Relaxed structures: GaAs0.1875Sb0.8125/GaSb on GaAs0.1875Sb0.8125(001)

Each layer is strained to the substrate's lattice, and an alloy is one quasirandom cell.

A superlattice of the two layers (As5Ga48Sb43), relaxed in r2SCAN:
96
Lattice="8.5178 0 0 0 8.5178 0 0 0 36.6204" pbc="T T T"
Ga 8.505 4.259 0.727
Ga 0.101 0.003 0.799
Ga 4.154 0.031 0.845
Ga 4.268 4.228 0.771
As 2.104 0.026 2.275
Sb 6.409 0.023 2.264
Sb 2.106 4.242 2.263
Sb 6.409 4.234 2.319
Ga 2.119 6.483 3.669
Ga 2.041 2.045 3.763
Ga 6.391 6.419 3.788
Ga 6.498 2.093 3.88
As 0.045 2.085 5.278
Sb 4.233 2.094 5.268
Sb 0.035 6.412 5.268
Sb 4.219 6.428 5.263
Ga 0.024 4.155 6.676
Ga 4.245 4.259 6.747
Ga 0.091 0.081 6.775
Ga 4.156 0.005 6.856
As 2.109 0.02 8.255
Sb 6.398 0.017 8.258
Sb 2.117 4.246 8.259
Sb 6.406 4.242 8.262
Ga 2.127 2.033 9.708
Ga 2.113 6.491 9.686
Ga 6.384 2.109 9.824
Ga 6.403 6.41 9.796
Sb 0.036 2.092 11.301
Sb 4.216 2.093 11.304
Sb 0.038 6.431 11.298
Sb 4.221 6.428 11.301
Ga 4.226 4.248 12.8
Ga 0.032 4.262 12.77
Ga 0.094 0.001 12.901
Ga 4.158 0.017 12.922
Sb 6.406 4.238 14.301
As 2.109 0.021 14.359
Sb 6.401 0.012 14.356
Sb 2.111 4.25 14.354
Ga 2.043 2.041 15.845
Ga 6.388 6.373 15.832
Ga 2.122 6.491 15.764
Ga 6.491 2.133 15.908
As 0.021 2.111 17.324
Sb 4.252 2.112 17.332
Sb 0.014 6.401 17.333
Sb 4.239 6.404 17.337
Ga 8.515 0.1 18.794
Ga 0.03 4.155 18.764
Ga 4.265 0.005 18.89
Ga 4.231 4.252 18.852
Sb 6.41 4.237 20.335
Sb 2.108 0.021 20.383
Sb 6.414 0.021 20.388
Sb 2.108 4.234 20.388
Ga 6.391 2.143 21.933
Ga 2.102 6.389 21.907
Ga 6.419 6.375 21.892
Ga 2.129 2.126 21.953
Sb 4.263 6.385 23.428
Sb 4.264 2.132 23.481
Sb 8.514 2.132 23.487
Sb 8.516 6.384 23.481
Ga 0.001 4.26 25.029
Ga 4.26 4.271 25.009
Ga 4.262 8.505 25.006
Ga 8.516 8.516 25.025
Sb 2.135 4.263 26.565
Sb 6.385 4.263 26.565
Sb 2.134 8.514 26.567
Sb 6.385 8.514 26.566
Ga 2.133 2.133 28.114
Ga 6.387 2.13 28.109
Ga 2.131 6.385 28.119
Ga 6.388 6.388 28.114
Sb 4.263 2.134 29.662
Sb 8.515 2.134 29.664
Sb 4.263 6.384 29.663
Sb 8.514 6.384 29.663
Ga 4.257 0 31.199
Ga 4.273 4.26 31.218
Ga 8.504 4.263 31.225
Ga 0.002 8.514 31.206
Sb 2.135 4.265 32.745
Sb 2.134 8.512 32.75
Sb 6.383 8.513 32.745
Sb 6.383 4.263 32.802
Ga 2.129 2.135 34.278
Ga 6.386 2.099 34.318
Ga 2.145 6.384 34.303
Ga 6.374 6.419 34.337
Sb 0.017 2.113 35.838
Sb 4.239 2.109 35.845
Sb 0.017 6.408 35.844
Sb 4.242 6.406 35.903
